Relaxed surfaces of Al2TeSi (P-4m2)

Miller indices refer to the conventional cell with roughly a = 4.2 Å, c = 6.0 Å. A slab's termination, or an adsorbate's site, needn't be the most stable one. Unless it was free, the lattice is the bulk crystal's, which may come from another functional.

A (001) slab (12 Al, 6 Si and 6 Te atoms), relaxed in r2SCAN+rVV10:
24
Lattice="5.9352 0 0 0 5.9352 0 0 0 32.1033" pbc="T T F"
Te 0 0 7.01
Al 1.203 1.203 8.938
Al 4.732 4.732 8.938
Si 2.968 0 10.092
Si 0 2.968 10.092
Al 4.431 1.505 11.338
Al 1.505 4.431 11.338
Te 0 0 13.071
Te 2.968 2.968 13.089
Al 1.473 1.473 14.817
Al 4.462 4.462 14.817
Si 2.968 0 16.052
Si 0 2.968 16.052
Al 4.441 1.494 17.287
Al 1.494 4.441 17.287
Te 0 0 19.014
Te 2.968 2.968 19.032
Al 1.463 1.463 20.765
Al 4.472 4.472 20.765
Si 2.968 0 22.011
Si 0 2.968 22.011
Al 4.171 1.765 23.166
Al 1.765 4.171 23.166
Te 2.968 2.968 25.093

A (112) slab (14 Al, 7 Si and 7 Te atoms), relaxed in r2SCAN+rVV10:
28
Lattice="5.9352 0 0 0 8.4025 0 0 0 27.2193" pbc="T T F"
Si 0.167 8.293 6.95
Te 0.013 4.206 7.177
Al 4.979 1.808 7.787
Al 4.679 6.562 7.875
Al 1.345 8.217 9.085
Te 2.87 2.087 9.414
Si 2.851 6.325 9.426
Al 1.377 4.389 9.508
Al 4.369 6.152 11.34
Te 5.879 0.019 11.498
Si 5.859 4.215 11.474
Al 4.375 2.286 11.709
Al 1.392 4.048 13.418
Si 2.872 2.123 13.61
Te 2.886 6.324 13.61
Al 1.392 0.198 13.801
Al 4.375 1.96 15.511
Si 5.859 0.031 15.745
Te 5.879 4.226 15.721
Al 4.369 6.496 15.88
Al 1.377 8.26 17.712
Te 2.87 2.159 17.805
Si 2.851 6.323 17.793
Al 1.345 4.431 18.134
Al 4.679 6.086 19.344
Al 4.979 2.438 19.432
Te 0.013 0.039 20.042
Si 0.167 4.355 20.269

A (100) slab (16 Al, 8 Si and 8 Te atoms), relaxed in r2SCAN+rVV10:
32
Lattice="7.2794 0 0 2.4401 6.8582 0 0 0 31.0473" pbc="T T F"
Te 4.655 3.116 6.714
Al 6.363 4.324 8.16
Al 3.406 2.237 8.808
Si 8.482 3.426 9.131
Si 6.224 6.622 9.134
Al 8.368 5.74 9.749
Te 4.825 3.241 11.166
Al 7.537 2.786 11.305
Al 5.304 5.949 11.308
Te 0.285 0.039 11.467
Al 3.508 2.312 13.348
Si 1.319 3.386 13.421
Si 6.225 6.748 13.423
Al 8.476 5.818 13.504
Te 4.984 3.354 15.425
Al 7.615 2.642 15.522
Al 5.196 6.072 15.525
Te 2.564 6.783 15.622
Al 3.617 2.389 17.543
Si 1.366 3.319 17.625
Si 6.178 6.815 17.627
Al 8.368 5.741 17.699
Te 5.145 3.468 19.581
Al 7.723 2.52 19.739
Al 5.117 6.215 19.742
Te 2.406 6.67 19.881
Al 3.508 2.311 21.298
Si 1.364 3.193 21.914
Si 6.063 6.855 21.916
Al 8.266 5.667 22.239
Al 1.503 0.895 22.888
Te 9.515 6.545 24.333

A (113) slab (28 Al, 14 Si and 14 Te atoms), relaxed in r2SCAN+rVV10 with the first 22 atoms held:
56
Lattice="11.1105 0 0 -3.1706 11.4392 0 0 0 25.7998" pbc="T T F"
Al 8.078 0.699 11.048
Al 6.493 6.419 11.048
Si 8.739 5.502 11.251
Si 7.154 11.221 11.251
Al 0.668 1.725 11.454
Al -0.917 7.444 11.454
Te 3.184 0.883 12.076
Te 1.599 6.602 12.076
Al 4.907 2.9 12.697
Al 3.322 8.62 12.697
Si 7.154 1.983 12.9
Si 5.569 7.702 12.9
Al 8.608 3.926 13.103
Al 7.023 9.645 13.103
Te 0.013 3.083 13.724
Te -1.572 8.803 13.724
Al 1.737 5.101 14.346
Al 0.151 10.82 14.346
Si 3.983 4.184 14.548
Si 2.398 9.903 14.548
Al 7.023 0.407 14.751
Al 5.437 6.126 14.751
Te 7.887 11.37 7.01
Si 3.978 0.821 7.614
Si 2.428 6.568 7.589
Al 1.687 1.497 8.091
Al 0.676 7.892 8.441
Te 7.922 2.03 8.653
Te 6.407 7.768 8.675
Al 5.297 2.352 8.832
Al 3.815 8.095 8.778
Al 7.885 10.027 9.222
Si 0.804 3.28 9.534
Al 9.566 3.846 9.704
Al 2.176 5.307 9.709
Si -0.945 9.095 9.662
Al 0.61 11.019 9.68
Te 4.702 4.424 10.439
Te 3.153 10.113 10.415
Te 7.997 5.335 15.341
Te 6.4 11.02 15.404
Al 0.165 1.65 16.091
Al 4.102 2.339 16.095
Si 0.926 6.544 16.128
Al -1.393 7.405 16.117
Si 2.393 0.635 16.273
Al 2.414 8.502 16.577
Al 8.479 3.275 16.964
Al 6.934 8.92 17.024
Te 4.836 7.33 17.117
Te 6.447 1.616 17.164
Al 0.147 4.678 17.346
Al -0.602 10.094 17.715
Si -0.696 2.65 18.195
Si -2.21 8.326 18.194
Te 1.709 9.672 18.778

A (113) slab (28 Al, 14 Si and 14 Te atoms), relaxed in r2SCAN+rVV10:
56
Lattice="5.9352 0 0 0 21.4137 0 0 0 25.7998" pbc="T T F"
Te 5.855 21.391 7.012
Si 0.15 4.072 7.518
Si 3.201 14.854 7.64
Al 4.762 2.076 8.064
Al 1.537 13.475 8.515
Te 0.075 8.203 8.629
Te 2.997 18.944 8.583
Al 4.986 5.708 8.782
Al 1.986 16.562 8.824
Al 1.34 21.098 9.176
Si 2.862 1.611 9.526
Al 1.371 3.545 9.547
Al 4.641 10.188 9.706
Si 5.756 12.345 9.701
Al 4.257 14.301 9.814
Te 2.874 5.727 10.445
Te 5.806 16.479 10.461
Al 1.386 7.949 11.016
Al 4.273 18.789 10.958
Si 2.828 9.908 11.245
Si 5.877 20.614 11.155
Al 4.373 1.103 11.358
Al 1.395 11.869 11.557
Te 5.882 3.313 12.001
Te 2.88 14.046 12.15
Al 4.386 5.468 12.719
Al 1.355 16.253 12.782
Si 5.85 7.424 12.9
Si 2.913 18.131 12.9
Al 1.355 20.008 13.018
Al 4.386 9.379 13.081
Te 2.88 0.801 13.65
Te 5.882 11.535 13.798
Al 1.395 2.978 14.243
Al 4.373 13.744 14.442
Si 2.828 4.939 14.555
Si 5.877 15.647 14.645
Al 1.386 6.898 14.784
Al 4.273 17.472 14.842
Te 5.806 19.783 15.339
Te 2.874 9.12 15.355
Al 4.257 0.547 15.986
Si 5.756 2.502 16.099
Al 4.641 4.659 16.094
Al 1.371 11.303 16.253
Si 2.862 13.237 16.274
Al 1.34 15.163 16.624
Al 4.986 9.139 17.018
Al 1.986 19.699 16.975
Te 0.075 6.645 17.171
Te 2.997 17.317 17.217
Al 1.537 1.372 17.284
Al 4.762 12.771 17.736
Si 3.201 21.407 18.159
Si 0.15 10.775 18.282
Te 5.855 14.87 18.788

A (112) slab (20 Al, 10 Si and 10 Te atoms), relaxed in r2SCAN+rVV10 with the first 10 atoms held:
40
Lattice="5.9352 0 0 0 8.4025 0 0 0 33.5212" pbc="T T F"
Al 1.484 0.2 13.787
Al 4.451 1.949 15.533
Si 0 0.027 15.71
Te 0 4.228 15.71
Al 4.451 6.507 15.888
Al 1.484 8.256 17.633
Te 2.968 2.132 17.811
Si 2.968 6.333 17.811
Al 1.484 4.41 17.989
Al 4.451 6.159 19.734
Si 0.249 8.298 6.95
Te 0.087 4.212 7.179
Al 5.055 1.81 7.786
Al 4.761 6.569 7.879
Al 1.424 8.217 9.086
Te 2.948 2.088 9.419
Si 2.933 6.328 9.429
Al 1.459 4.391 9.508
Al 4.45 6.15 11.343
Te 0.022 0.021 11.497
Si 0.004 4.213 11.473
Al 4.453 2.288 11.714
Al 1.471 4.049 13.417
Si 2.957 2.131 13.624
Te 2.966 6.322 13.613
Te 5.934 0.038 19.908
Si 5.925 4.229 19.897
Al 4.438 2.31 20.105
Al 1.485 4.072 21.807
Si 2.972 2.147 22.049
Te 2.99 6.339 22.024
Al 1.482 0.209 22.178
Al 4.426 1.969 24.013
Si 5.9 0.031 24.092
Te 5.916 4.271 24.102
Al 4.392 6.545 24.435
Al 1.794 8.193 25.642
Al 2.087 4.55 25.735
Te 3.054 2.148 26.342
Si 3.217 6.464 26.571
